Relaxed surfaces of Ti4W10Bi2KRb (P4/nmm)

Miller indices refer to the conventional cell with roughly a = 4.5 Å, c = 37.8 Å. A slab's termination, or an adsorbate's site, needn't be the most stable one. Unless it was free, the lattice is the bulk crystal's, which may come from another functional.

A (001) slab (4 Bi, 2 K, 2 Rb, 8 Ti and 20 W atoms, net moment 3.7 μB), relaxed in r2SCAN+rVV10 with the first 28 atoms held:
36
Lattice="4.4767 0 0 0 4.4767 0 0 0 50.9466" pbc="T T F"
Bi 1.119 1.119 13.31
Rb 3.358 3.358 14.933
K 1.119 1.119 17.61
Bi 3.358 3.358 18.996
Ti 3.358 1.119 20.884
Ti 1.119 3.358 20.884
W 1.119 1.119 22.433
W 3.358 3.358 22.434
W 3.358 1.119 23.988
W 1.119 3.358 23.988
W 1.119 1.119 25.578
W 3.358 3.358 25.571
W 3.358 1.119 27.155
W 1.119 3.358 27.155
W 1.119 1.119 28.699
W 3.358 3.358 28.694
Ti 3.358 1.119 30.303
Ti 1.119 3.358 30.303
W 1.119 1.119 31.912
W 3.358 3.358 31.907
W 3.358 1.119 33.451
W 1.119 3.358 33.451
W 1.119 1.119 35.035
W 3.358 3.358 35.028
W 3.358 1.119 36.618
W 1.119 3.358 36.618
W 1.119 1.119 38.172
W 3.358 3.358 38.173
Rb 1.119 1.119 7.86
Bi 3.358 3.358 9.58
Ti 3.358 1.119 11.44
Ti 1.119 3.358 11.44
Ti 3.358 1.119 39.718
Ti 1.119 3.358 39.718
Bi 1.119 1.119 41.565
K 3.358 3.358 43.08

A (101) slab (12 Bi, 6 K, 6 Rb, 24 Ti and 60 W atoms, net moment 9.4 μB), relaxed in r2SCAN+rVV10 with the first 40 atoms held:
108
Lattice="4.4767 0 0 0 37.9881 0 0 0 29.2339" pbc="T T F"
W 3.358 6.892 12.21
Ti 1.119 8.43 12.393
Ti 3.358 27.447 12.396
W 1.119 28.986 12.578
K 3.358 11.682 12.779
W 3.358 30.53 12.761
W 1.119 32.109 12.949
W 3.358 33.675 13.135
Bi 3.358 15.952 13.285
W 1.119 35.208 13.317
Ti 1.119 17.807 13.506
Ti 3.358 36.801 13.506
W 1.119 0.41 13.695
W 3.358 1.939 13.877
Rb 3.358 21.274 13.917
W 1.119 3.512 14.063
W 3.358 5.084 14.25
W 1.119 6.627 14.433
Bi 3.358 25.309 14.396
Ti 3.358 8.167 14.616
Ti 1.119 27.184 14.618
Bi 1.119 10.041 14.838
W 3.358 28.723 14.801
W 1.119 30.266 14.984
W 3.358 31.838 15.171
Rb 1.119 14.076 15.317
W 1.119 33.411 15.357
W 3.358 34.94 15.539
Ti 3.358 17.543 15.728
Ti 1.119 36.537 15.728
W 3.358 0.142 15.917
Bi 1.119 19.399 15.949
W 1.119 1.676 16.099
W 3.358 3.241 16.285
W 1.119 4.82 16.473
K 1.119 23.668 16.455
W 3.358 6.365 16.656
Ti 1.119 7.903 16.838
Ti 3.358 26.92 16.841
W 1.119 28.458 17.024
K 3.358 4.199 6.606
Ti 3.358 28.463 7.803
W 1.119 29.854 8.185
W 3.358 31.271 8.425
Bi 3.358 16.881 8.621
Rb 3.358 20.845 8.552
W 1.119 32.807 8.565
W 3.358 34.312 8.795
W 1.119 35.795 8.892
Ti 3.358 37.38 9.091
W 1.119 0.966 9.253
W 3.358 2.436 9.527
W 1.119 3.969 9.644
Ti 1.119 17.949 9.712
Bi 3.358 26.204 9.677
W 3.358 5.512 9.903
W 1.119 6.96 10.02
Bi 1.119 10.188 10.034
Ti 1.119 27.858 10.047
Ti 3.358 8.49 10.159
Rb 1.119 14.327 10.259
W 3.358 29.332 10.317
W 1.119 30.873 10.558
W 3.358 32.438 10.745
W 1.119 34.002 10.936
W 3.358 35.523 11.105
Ti 1.119 37.087 11.293
Ti 3.358 18.103 11.428
W 3.358 0.663 11.477
Bi 1.119 20.104 11.488
W 1.119 2.183 11.666
K 1.119 24.317 11.736
W 3.358 3.75 11.851
W 1.119 5.329 12.043
W 3.358 30.022 17.191
W 1.119 31.601 17.383
K 3.358 11.033 17.498
W 3.358 33.167 17.568
Bi 3.358 15.246 17.746
Ti 1.119 17.247 17.806
W 1.119 34.687 17.757
Ti 3.358 36.252 17.941
W 1.119 37.815 18.129
W 3.358 1.348 18.298
W 1.119 2.912 18.489
W 3.358 4.477 18.676
W 1.119 6.018 18.917
Rb 3.358 21.023 18.975
Ti 1.119 26.861 19.075
Ti 3.358 7.492 19.187
Bi 3.358 25.163 19.2
W 3.358 28.39 19.214
W 1.119 29.838 19.331
Ti 3.358 17.402 19.522
Bi 1.119 9.146 19.557
W 3.358 31.382 19.59
W 1.119 32.914 19.707
W 3.358 34.385 19.981
Ti 1.119 35.958 20.143
W 3.358 37.543 20.342
W 1.119 1.038 20.439
Bi 1.119 18.47 20.613
W 3.358 2.544 20.669
Rb 1.119 14.505 20.682
W 1.119 4.079 20.809
W 3.358 5.496 21.049
Ti 1.119 6.887 21.431
K 1.119 31.151 22.628

A (102) slab (12 Bi, 6 K, 6 Rb, 24 Ti and 60 W atoms, net moment 13.5 μB), relaxed in r2SCAN+rVV10 with the first 64 atoms held:
108
Lattice="4.4767 0 0 0 38.7714 0 0 0 32.0115" pbc="T T F"
Bi 3.358 25.961 12.306
W 3.358 6.882 12.379
W 1.119 35.919 12.369
Ti 1.119 8.389 12.736
Ti 3.358 18.093 12.739
Ti 1.119 27.797 12.742
Ti 3.358 37.479 12.739
W 1.119 0.273 13.11
W 3.358 29.306 13.1
Bi 1.119 19.911 13.17
W 3.358 1.771 13.466
K 3.358 11.575 13.492
W 1.119 30.818 13.458
W 1.119 3.312 13.832
W 3.358 32.358 13.824
W 3.358 4.852 14.197
K 1.119 24.095 14.163
W 1.119 33.899 14.19
Bi 3.358 15.759 14.485
W 3.358 35.397 14.545
W 1.119 6.364 14.556
Ti 3.358 7.872 14.914
Ti 1.119 17.577 14.917
Ti 3.358 27.281 14.919
Ti 1.119 36.962 14.917
W 1.119 28.788 15.277
W 3.358 38.523 15.287
Bi 1.119 9.709 15.35
W 1.119 1.254 15.644
W 3.358 30.301 15.636
Rb 3.358 20.974 15.723
W 3.358 2.788 16.008
W 1.119 31.848 16.004
Rb 1.119 13.663 16.288
W 1.119 4.335 16.375
W 3.358 33.382 16.368
W 3.358 5.848 16.734
Bi 3.358 24.927 16.661
W 1.119 34.885 16.724
Ti 1.119 7.356 17.092
Ti 3.358 17.06 17.095
Ti 1.119 26.764 17.097
Ti 3.358 36.445 17.095
Bi 1.119 18.878 17.526
W 3.358 28.272 17.455
W 1.119 38.01 17.466
W 3.358 0.737 17.822
K 3.358 10.541 17.848
W 1.119 29.784 17.814
W 1.119 2.278 18.188
W 3.358 31.324 18.18
K 1.119 23.061 18.519
W 1.119 32.865 18.546
W 3.358 3.818 18.553
Bi 3.358 14.725 18.841
W 1.119 5.33 18.912
W 3.358 34.363 18.901
Ti 3.358 6.839 19.27
Ti 1.119 16.543 19.273
Ti 3.358 26.247 19.275
Ti 1.119 35.928 19.273
W 1.119 27.754 19.633
W 3.358 37.489 19.643
Bi 1.119 8.675 19.706
Bi 3.358 27.795 7.538
Ti 1.119 29.182 8.399
W 3.358 30.597 8.844
W 1.119 31.996 9.237
K 1.119 25.624 9.377
W 3.358 33.511 9.558
Bi 3.358 17.214 9.829
W 1.119 34.991 9.93
W 3.358 36.465 10.23
Ti 3.358 28.399 10.467
Rb 3.358 21.424 10.57
Ti 1.119 38.019 10.612
Ti 1.119 18.288 10.906
W 1.119 29.876 10.929
W 3.358 0.83 10.975
W 3.358 31.393 11.31
W 1.119 2.291 11.388
Rb 1.119 14.785 11.535
W 3.358 3.823 11.716
W 1.119 32.923 11.668
W 3.358 34.451 12.031
W 1.119 5.359 12.12
W 3.358 29.277 19.892
W 1.119 0.185 19.98
W 3.358 1.713 20.343
W 1.119 30.813 20.295
Rb 3.358 19.851 20.476
W 3.358 32.345 20.623
W 1.119 3.243 20.701
W 1.119 33.806 21.036
W 3.358 4.76 21.083
Ti 3.358 16.348 21.105
Rb 1.119 13.212 21.442
Ti 3.358 35.388 21.4
Ti 1.119 6.237 21.544
W 1.119 36.943 21.782
W 3.358 38.416 22.081
Bi 1.119 17.422 22.182
W 1.119 1.125 22.454
K 3.358 9.012 22.635
W 3.358 2.64 22.774
W 1.119 4.04 23.168
Ti 3.358 5.454 23.612
Bi 1.119 6.841 24.473

A (101) slab (12 Bi, 6 K, 6 Rb, 24 Ti and 60 W atoms, net moment 12.8 μB), relaxed in r2SCAN+rVV10 with the first 46 atoms held:
108
Lattice="4.4767 0 0 0 37.9881 0 0 0 30.0056" pbc="T T F"
W 3.358 4.296 12.225
W 1.119 5.875 12.413
K 1.119 24.723 12.396
W 3.358 7.42 12.596
Ti 1.119 8.958 12.779
Ti 3.358 27.975 12.781
W 1.119 29.513 12.964
W 3.358 31.057 13.147
K 3.358 12.209 13.165
W 1.119 32.636 13.335
W 3.358 34.202 13.52
Bi 3.358 16.479 13.671
W 1.119 35.736 13.702
Ti 1.119 18.335 13.891
Ti 3.358 37.329 13.891
W 1.119 0.938 14.081
W 3.358 2.467 14.262
Rb 3.358 21.802 14.303
W 1.119 4.04 14.449
W 3.358 5.612 14.636
W 1.119 7.155 14.819
Bi 3.358 25.837 14.782
Ti 3.358 8.694 15.001
Ti 1.119 27.711 15.004
Bi 1.119 10.569 15.224
W 3.358 29.25 15.187
W 1.119 30.794 15.37
W 3.358 32.366 15.557
Rb 1.119 14.604 15.703
W 1.119 33.938 15.743
W 3.358 35.467 15.925
Ti 3.358 18.071 16.114
Ti 1.119 37.065 16.114
W 3.358 0.669 16.303
Bi 1.119 19.926 16.334
W 1.119 2.203 16.485
W 3.358 3.769 16.671
K 1.119 24.196 16.841
W 1.119 5.348 16.858
W 3.358 6.892 17.042
Ti 1.119 8.43 17.224
Ti 3.358 27.447 17.227
W 1.119 28.986 17.409
K 3.358 11.682 17.61
W 3.358 30.53 17.593
W 1.119 32.109 17.78
K 1.119 26.105 7.295
Ti 3.358 28.944 8.23
W 1.119 30.346 8.575
W 3.358 31.779 8.818
Rb 3.358 21.437 8.9
Bi 3.358 17.407 9.026
W 1.119 33.319 8.957
W 3.358 34.825 9.181
W 1.119 36.309 9.288
Ti 3.358 37.899 9.487
W 1.119 1.488 9.676
W 3.358 2.979 9.904
W 1.119 4.511 10.061
Ti 1.119 18.496 10.091
Bi 3.358 26.645 10.11
W 3.358 6.061 10.28
W 1.119 7.528 10.419
Bi 1.119 10.737 10.431
Ti 1.119 28.37 10.453
Ti 3.358 9.051 10.568
Rb 1.119 14.853 10.622
W 3.358 29.853 10.72
W 1.119 31.395 10.943
W 3.358 32.959 11.13
W 1.119 34.525 11.32
W 3.358 36.049 11.492
Ti 1.119 37.616 11.684
Ti 3.358 18.633 11.823
W 3.358 1.199 11.864
Bi 1.119 20.626 11.887
W 1.119 2.726 12.046
W 3.358 33.679 17.96
Bi 3.358 15.779 18.118
W 1.119 35.207 18.142
Ti 1.119 17.772 18.182
Ti 3.358 36.778 18.322
W 1.119 0.356 18.514
W 3.358 1.88 18.686
W 1.119 3.447 18.875
W 3.358 5.01 19.063
W 1.119 6.552 19.286
Rb 3.358 21.553 19.383
Ti 1.119 27.354 19.437
Ti 3.358 8.035 19.552
Bi 3.358 25.668 19.574
W 3.358 28.877 19.586
W 1.119 30.344 19.726
Bi 1.119 9.761 19.896
Ti 3.358 17.909 19.915
W 3.358 31.894 19.945
W 1.119 33.426 20.102
W 3.358 34.917 20.33
Ti 1.119 36.494 20.519
W 3.358 0.096 20.718
W 1.119 1.58 20.825
W 3.358 3.087 21.049
Bi 1.119 18.998 20.979
Rb 1.119 14.969 21.105
W 1.119 4.626 21.188
W 3.358 6.059 21.431
Ti 1.119 7.461 21.776
K 3.358 10.3 22.71

A (100) slab (12 Bi, 6 K, 6 Rb, 24 Ti and 60 W atoms, net moment 14 μB), relaxed in r2SCAN+rVV10 with the first 36 atoms held:
108
Lattice="4.4767 0 0 0 37.7234 0 0 0 27.0918" pbc="T T F"
Ti 1.119 0 12.427
W 3.358 1.604 12.427
W 1.119 3.148 12.427
W 3.358 4.725 12.427
W 1.119 6.315 12.427
W 3.358 7.87 12.427
Ti 1.119 9.419 12.427
K 3.358 12.694 12.427
Bi 3.358 16.993 12.427
Ti 1.119 18.862 12.427
Rb 3.358 22.353 12.427
Bi 3.358 26.416 12.427
Ti 1.119 28.304 12.427
W 3.358 29.854 12.427
W 1.119 31.408 12.427
W 3.358 32.991 12.427
W 1.119 34.575 12.427
W 3.358 36.115 12.427
Ti 3.358 0 14.665
W 1.119 1.609 14.665
W 3.358 3.148 14.665
W 1.119 4.732 14.665
W 3.358 6.315 14.665
W 1.119 7.869 14.665
Ti 3.358 9.419 14.665
Bi 1.119 11.307 14.665
Rb 1.119 15.37 14.665
Ti 3.358 18.862 14.665
Bi 1.119 20.73 14.665
K 1.119 25.03 14.665
Ti 3.358 28.304 14.665
W 1.119 29.853 14.665
W 3.358 31.408 14.665
W 1.119 32.998 14.665
W 3.358 34.575 14.665
W 1.119 36.12 14.665
K 3.358 11.886 7.113
Rb 3.358 21.271 7.127
Bi 3.358 27.018 7.417
Bi 3.358 17.225 7.705
Ti 1.119 9.04 7.821
Ti 1.119 28.605 7.909
W 3.358 1.581 7.974
W 1.119 3.07 8.042
W 3.358 4.591 8.001
W 1.119 6.139 8.048
W 3.358 7.591 7.98
W 3.358 30.096 7.993
W 3.358 33.105 8.013
W 1.119 34.634 8.04
W 3.358 36.135 7.984
Ti 1.119 37.712 7.981
W 1.119 31.553 8.054
Ti 1.119 18.531 8.559
K 1.119 25.27 9.716
Bi 1.119 11.142 9.942
Rb 1.119 15.232 9.953
Ti 3.358 9.328 10.069
Bi 1.119 20.864 10.134
Ti 3.358 28.346 10.078
Ti 3.358 -0.003 10.202
W 1.119 1.571 10.194
W 3.358 3.103 10.203
W 1.119 4.68 10.201
W 3.358 6.255 10.2
W 1.119 7.813 10.167
W 1.119 29.899 10.188
W 3.358 31.463 10.203
W 1.119 33.042 10.199
W 3.358 34.613 10.201
W 1.119 36.146 10.196
Ti 3.358 18.884 10.287
Ti 1.119 18.84 16.805
Ti 1.119 0.003 16.89
W 3.358 1.578 16.896
W 1.119 3.111 16.891
W 3.358 4.682 16.893
W 1.119 6.261 16.889
W 3.358 7.825 16.903
W 3.358 29.91 16.925
W 1.119 31.469 16.892
W 3.358 33.043 16.891
W 1.119 34.62 16.889
W 3.358 36.152 16.897
Ti 1.119 9.378 17.014
Bi 3.358 16.859 16.958
Ti 1.119 28.396 17.023
Rb 3.358 22.491 17.139
Bi 3.358 26.582 17.15
K 3.358 12.453 17.376
Ti 3.358 19.193 18.533
W 3.358 6.17 19.038
W 3.358 31.585 19.044
W 3.358 34.654 19.05
Ti 3.358 0.011 19.111
W 1.119 1.588 19.108
W 3.358 3.089 19.052
W 1.119 4.618 19.079
W 1.119 7.627 19.099
W 1.119 30.132 19.112
W 1.119 33.132 19.091
W 1.119 36.142 19.118
Ti 3.358 9.118 19.182
Ti 3.358 28.683 19.27
Bi 1.119 20.498 19.387
Bi 1.119 10.706 19.675
Rb 1.119 16.452 19.964
K 1.119 25.838 19.979

A (114) slab (16 Bi, 8 K, 8 Rb, 32 Ti and 80 W atoms, net moment 6.9 μB), relaxed in r2SCAN+rVV10 with the first 52 atoms held:
144
Lattice="6.3311 0 0 0 39.7917 0 0 0 26.9108" pbc="T T F"
K 3.166 11.53 11.493
Rb 0 21.695 11.565
W 3.166 32.787 11.95
W 0 2.968 11.958
W 3.166 2.975 11.96
Ti 1.583 7.922 11.951
Ti 4.748 7.922 11.951
Ti 1.583 17.881 11.955
Ti 4.748 17.881 11.955
Ti 1.583 27.84 11.959
Ti 4.748 27.84 11.959
W 0 32.794 11.952
Ti 1.583 37.777 11.955
Ti 4.748 37.777 11.955
Rb 0 14.068 12.344
K 3.166 24.232 12.417
Bi 3.166 15.606 12.861
Bi 0 25.547 12.858
W 1.583 30.783 12.946
W 4.748 30.783 12.946
W 3.166 35.748 12.944
W 0 35.753 12.945
W 1.583 0.97 12.957
W 4.748 0.97 12.957
W 3.166 5.949 12.958
W 0 5.95 12.959
W 1.583 3.972 13.964
W 4.748 3.972 13.964
Bi 0 19.149 14.05
W 0 28.806 13.952
W 3.166 28.805 13.952
W 1.583 33.785 13.954
W 4.748 33.785 13.954
W 0 38.799 13.967
W 3.166 38.794 13.966
Bi 3.166 9.208 14.052
K 0 10.523 14.494
Rb 3.166 20.688 14.566
W 0 1.968 14.961
W 3.166 1.961 14.959
Ti 1.583 6.915 14.952
Ti 4.748 6.915 14.952
Ti 1.583 16.874 14.956
Ti 4.748 16.874 14.956
Ti 1.583 26.833 14.96
Ti 4.748 26.833 14.96
W 0 31.78 14.951
W 3.166 31.787 14.953
Ti 1.583 36.77 14.956
Ti 4.748 36.77 14.956
Rb 3.166 13.06 15.345
K 0 23.225 15.418
K 0 10.538 5.961
Rb 3.166 22.102 7.172
Bi 3.166 10.795 7.617
Bi 0 20.777 8.005
W 0 1.288 8.108
W 3.166 1.265 8.116
W 0 31.066 8.096
W 3.166 31.051 8.102
W 1.554 5.889 8.16
W 4.777 5.889 8.16
W 1.589 35.764 8.185
W 4.742 35.764 8.185
Rb 3.166 14.953 8.73
Ti 1.63 8.743 8.81
Ti 4.701 8.743 8.81
Ti 1.527 29.093 8.804
Ti 4.804 29.093 8.804
W 3.166 3.947 8.915
W 0 3.963 8.95
Ti 1.582 38.886 8.903
Ti 4.749 38.886 8.903
W 0 33.845 8.957
W 3.166 33.84 8.951
Ti 1.659 18.875 9.221
Ti 4.672 18.875 9.221
K 0 25.402 9.161
Bi 3.166 26.856 9.683
Bi 0 16.584 9.806
W 0 36.796 9.92
W 3.166 36.793 9.925
W 1.582 1.993 9.994
W 4.749 1.993 9.994
W 0 6.93 9.96
W 3.166 6.906 9.962
W 1.585 31.843 9.989
W 4.746 31.843 9.989
Bi 0 10.066 10.783
W 0 -0.002 10.93
W 3.166 0 10.933
W 0 29.834 10.92
W 3.166 29.814 10.922
W 1.581 4.964 10.998
W 4.75 4.964 10.998
W 1.583 34.803 10.989
W 4.749 34.803 10.989
Bi 3.166 20.289 11.146
Bi 0 14.466 15.765
W 1.584 29.791 15.913
W 4.747 29.791 15.913
W 1.583 39.744 15.921
W 4.748 39.744 15.921
W 0 4.941 15.989
W 3.166 4.921 15.991
W 0 34.755 15.978
W 3.166 34.757 15.981
Bi 3.166 24.69 16.128
W 1.58 2.912 16.922
W 4.751 2.912 16.922
W 0 27.85 16.949
W 1.584 32.762 16.917
W 4.747 32.762 16.917
W 3.166 27.825 16.951
W 0 37.754 16.986
W 3.166 37.751 16.99
Bi 3.166 18.171 17.105
Bi 0 7.899 17.227
K 3.166 9.353 17.749
Ti 1.506 15.88 17.69
Ti 4.825 15.88 17.69
W 0 0.915 17.959
W 3.166 0.91 17.954
W 0 30.809 17.996
W 3.166 30.792 17.961
Ti 1.584 35.661 18.008
Ti 4.747 35.661 18.008
Ti 1.638 5.663 18.107
Ti 4.693 5.663 18.107
Ti 1.535 26.012 18.101
Ti 4.796 26.012 18.101
Rb 0 19.802 18.181
W 1.577 38.783 18.726
W 4.754 38.783 18.726
W 0 3.704 18.809
W 3.166 3.689 18.815
W 1.612 28.867 18.751
W 4.719 28.867 18.751
W 0 33.49 18.795
W 3.166 33.467 18.803
Bi 3.166 13.978 18.905
Bi 0 23.96 19.294
Rb 0 12.654 19.739
K 3.166 24.217 20.95

A (111) slab (16 Bi, 8 K, 8 Rb, 32 Ti and 80 W atoms, net moment 18.9 μB), relaxed in r2SCAN+rVV10 with the first 54 atoms held:
144
Lattice="6.3311 0 0 3.1655 37.856 0 0 0 28.2572" pbc="T T F"
W 3.166 7.181 11.897
W 6.331 7.18 11.897
Ti 4.748 27.676 12.029
Ti 7.914 27.676 12.029
Bi 6.331 10.606 12.184
K 3.166 11.987 12.3
W 4.748 30.769 12.288
W 7.914 30.769 12.288
Rb 6.331 14.655 12.524
W 4.748 33.925 12.553
W 7.914 33.925 12.553
Bi 3.166 16.272 12.66
Ti 4.748 37.062 12.816
Ti 7.914 37.062 12.816
Bi 6.331 19.996 12.972
W 1.583 2.343 13.079
W 4.748 2.343 13.079
Rb 3.166 21.613 13.108
W 1.583 5.499 13.344
W 4.748 5.499 13.344
K 6.331 24.28 13.332
Bi 3.166 25.662 13.448
Ti 1.583 8.592 13.604
Ti 4.748 8.592 13.604
W 3.166 29.088 13.735
W 6.331 29.087 13.735
W 3.166 32.214 13.998
W 6.331 32.221 13.998
W 3.166 35.326 14.259
W 6.331 35.331 14.259
Ti 1.583 18.002 14.393
Ti 4.748 18.002 14.393
W 3.166 0.677 14.528
W 6.331 0.672 14.528
W 3.166 3.789 14.789
W 6.331 3.782 14.789
W 3.166 6.915 15.051
W 6.331 6.916 15.052
Ti 4.748 27.411 15.183
Ti 7.914 27.411 15.183
Bi 3.166 10.341 15.339
W 4.748 30.504 15.443
W 7.914 30.504 15.443
K 6.331 11.723 15.455
Rb 3.166 14.39 15.679
W 4.748 33.66 15.707
W 7.914 33.66 15.707
Bi 6.331 16.007 15.814
Ti 4.748 36.797 15.971
Ti 7.914 36.797 15.971
Bi 3.166 19.731 16.127
W 1.583 2.079 16.234
W 4.748 2.079 16.234
Rb 6.331 21.348 16.263
K 6.331 10.216 7.01
W 6.331 36.008 8.142
W 3.166 35.79 8.156
W 3.166 0.86 8.332
W 6.331 1.421 8.324
W 6.331 4.031 8.527
Bi 3.166 10.388 8.534
Ti 1.79 18.535 8.497
Ti 4.541 18.535 8.497
W 3.166 4.499 8.58
Ti 4.701 28.412 8.735
Ti 7.961 28.412 8.735
W 3.166 7.152 8.83
W 6.331 7.244 8.911
Rb 3.166 14.743 8.995
W 4.951 31.099 9.25
W 7.711 31.099 9.25
Rb 6.331 22.084 9.326
W 4.733 34.232 9.368
W 7.929 34.232 9.368
Bi 6.331 16.565 9.525
Ti 4.724 37.303 9.747
Ti 7.938 37.303 9.747
Bi 3.166 20.66 9.764
K 3.166 24.926 9.792
W 1.625 2.58 9.925
W 4.706 2.58 9.925
Bi 6.331 26.305 9.96
W 1.558 5.725 10.225
W 4.773 5.725 10.225
Ti 1.575 8.85 10.324
Ti 4.756 8.85 10.324
W 3.166 29.426 10.559
W 6.331 29.377 10.598
W 3.166 32.515 10.788
W 6.331 32.521 10.871
W 3.166 35.591 11.117
W 6.331 35.584 11.106
Ti 1.747 18.356 11.192
Ti 4.584 18.356 11.192
W 3.166 0.921 11.398
W 6.331 0.969 11.385
W 3.166 4.042 11.65
W 6.331 4.021 11.639
W 1.572 5.223 16.459
W 4.759 5.223 16.459
Ti 1.618 8.3 16.842
Ti 4.713 8.3 16.842
Bi 6.331 25.665 16.879
W 3.166 28.808 16.903
W 6.331 28.819 16.894
W 3.166 32.004 17.118
W 6.331 31.997 17.118
K 3.166 24.214 17.165
Ti 1.648 17.673 17.446
Ti 4.683 17.673 17.446
W 3.166 35.069 17.48
W 6.331 35.079 17.486
W 3.166 0.385 17.69
W 6.331 0.413 17.737
W 3.166 3.519 17.906
W 6.331 3.474 17.893
W 3.166 6.523 18.235
W 6.331 6.583 18.193
W 4.738 30.335 18.497
W 7.924 30.335 18.497
Ti 4.687 27.301 18.64
Ti 7.976 27.301 18.64
Bi 6.331 9.607 18.892
W 4.745 33.379 18.859
W 7.917 33.379 18.859
K 3.166 11.213 19.012
Bi 3.166 15.874 18.956
Ti 4.727 36.541 19.056
Ti 7.935 36.541 19.056
Bi 6.331 19.077 19.19
W 1.785 1.884 19.258
W 4.546 1.884 19.258
W 1.371 4.829 19.563
W 4.96 4.829 19.563
W 3.166 28.993 20.049
Ti 1.635 7.49 20.089
Ti 4.696 7.49 20.089
W 6.331 29.113 20.063
Rb 3.166 20.193 20.22
W 3.166 31.675 20.189
W 6.331 31.707 20.155
Rb 6.331 15.637 20.544
Bi 3.166 25.834 20.547
K 6.331 26.196 22.051

A (113) slab (16 Bi, 8 K, 8 Rb, 32 Ti and 80 W atoms, net moment 22.5 μB), relaxed in r2SCAN+rVV10 with the first 55 atoms held:
144
Lattice="6.3311 0 0 3.1655 38.9004 0 0 0 27.7994" pbc="T T F"
W 1.583 1.508 11.788
W 4.748 1.508 11.788
Ti 4.748 27.448 11.79
Ti 7.914 27.448 11.79
Rb 3.166 21.29 11.872
Bi 3.166 9.806 12.245
W 3.166 35.413 12.163
W 6.331 35.408 12.162
K 6.331 23.886 12.526
W 4.748 30.458 12.548
W 7.914 30.458 12.548
W 1.583 4.579 12.561
W 4.748 4.579 12.561
K 6.331 11.15 12.584
Ti 1.583 17.518 12.555
Ti 4.748 17.518 12.555
Bi 3.166 25.231 12.864
W 3.166 38.528 12.947
W 6.331 38.524 12.946
Rb 3.166 13.746 13.237
Ti 1.583 7.589 13.319
Ti 4.748 7.589 13.319
W 4.748 33.529 13.321
W 7.914 33.529 13.321
Bi 6.331 15.32 13.633
W 3.166 2.65 13.708
W 6.331 2.657 13.71
W 3.166 28.565 13.703
W 6.331 28.563 13.703
Ti 4.748 36.582 14.089
Ti 7.914 36.582 14.089
W 3.166 5.7 14.476
W 6.331 5.699 14.476
Bi 3.166 18.944 14.546
W 3.166 31.607 14.469
W 6.331 31.614 14.471
W 1.583 0.735 14.858
W 4.748 0.735 14.858
Rb 6.331 20.518 14.942
Ti 4.748 26.675 14.86
Ti 7.914 26.675 14.86
W 3.166 34.636 15.232
W 6.331 34.64 15.233
Bi 6.331 9.033 15.315
W 1.583 3.806 15.631
W 4.748 3.806 15.631
Ti 1.583 16.745 15.624
Ti 4.748 16.745 15.624
K 3.166 23.113 15.595
W 4.748 29.685 15.618
W 7.914 29.685 15.618
K 3.166 10.378 15.653
Bi 6.331 24.458 15.934
W 3.166 37.751 16.016
W 6.331 37.756 16.017
K 3.166 10.46 7.334
Rb 6.331 21.329 7.466
Ti 4.75 37.993 8.009
Ti 7.912 37.993 8.009
Bi 3.166 20.078 8.381
W 3.166 6.999 8.52
W 3.166 33.165 8.509
W 6.331 33.185 8.512
W 6.331 7.183 8.57
Bi 6.331 10.263 8.725
Ti 4.71 28.647 8.653
Ti 7.953 28.647 8.653
W 1.572 2.184 8.907
W 4.759 2.184 8.907
W 3.166 36.145 9.082
W 6.331 36.144 9.081
K 3.166 24.981 9.17
W 1.563 5.354 9.51
W 4.768 5.354 9.51
Bi 6.331 26.41 9.547
W 4.75 31.335 9.489
W 7.912 31.335 9.489
Rb 6.331 14.398 9.666
W 3.166 0.349 9.828
W 6.331 0.348 9.838
Ti 1.505 18.291 9.752
Ti 4.826 18.291 9.752
Ti 1.607 8.355 10.161
Ti 4.724 8.355 10.161
W 4.747 34.332 10.257
W 7.915 34.332 10.257
Bi 3.166 16.058 10.513
W 3.166 3.403 10.618
W 6.331 3.402 10.612
W 3.166 29.394 10.627
W 6.331 29.393 10.618
Ti 4.75 37.36 11.034
Ti 7.912 37.36 11.034
W 3.166 6.461 11.442
W 6.331 6.472 11.413
W 3.166 32.391 11.422
W 6.331 32.386 11.42
Bi 6.331 19.854 11.557
W 4.744 32.774 16.349
W 7.918 32.774 16.349
Ti 1.567 6.793 16.423
Ti 4.764 6.793 16.423
Rb 6.331 12.878 16.568
Bi 3.166 14.418 16.626
W 3.166 1.878 16.75
W 6.331 27.822 16.738
W 6.331 1.853 16.774
W 3.166 27.808 16.77
Ti 4.743 35.8 17.138
Ti 7.919 35.8 17.138
W 3.166 30.892 17.547
W 6.331 30.897 17.544
W 3.166 4.849 17.574
W 6.331 4.855 17.565
Bi 6.331 18.216 17.657
W 4.787 38.815 17.912
W 7.876 38.815 17.912
Ti 4.784 25.947 18.023
Ti 7.879 25.947 18.023
W 3.166 33.879 18.337
W 6.331 33.917 18.34
Ti 1.682 16.003 18.443
Ti 4.649 16.003 18.443
Rb 3.166 19.881 18.503
W 1.599 2.915 18.69
W 4.732 2.915 18.69
Bi 3.166 7.8 18.656
W 4.732 28.955 18.658
W 7.93 28.955 18.658
W 6.331 36.672 18.942
W 3.166 37.172 19.049
K 6.331 9.199 19.088
W 4.732 32.111 19.259
W 7.93 32.111 19.259
Bi 3.166 24.068 19.49
Ti 1.534 5.572 19.557
Ti 4.797 5.572 19.557
W 3.166 27.119 19.611
W 6.331 0.936 19.663
W 3.166 1.139 19.684
W 6.331 27.317 19.663
Bi 6.331 14.31 19.92
K 6.331 23.89 20.887
Rb 3.166 13.371 21.174
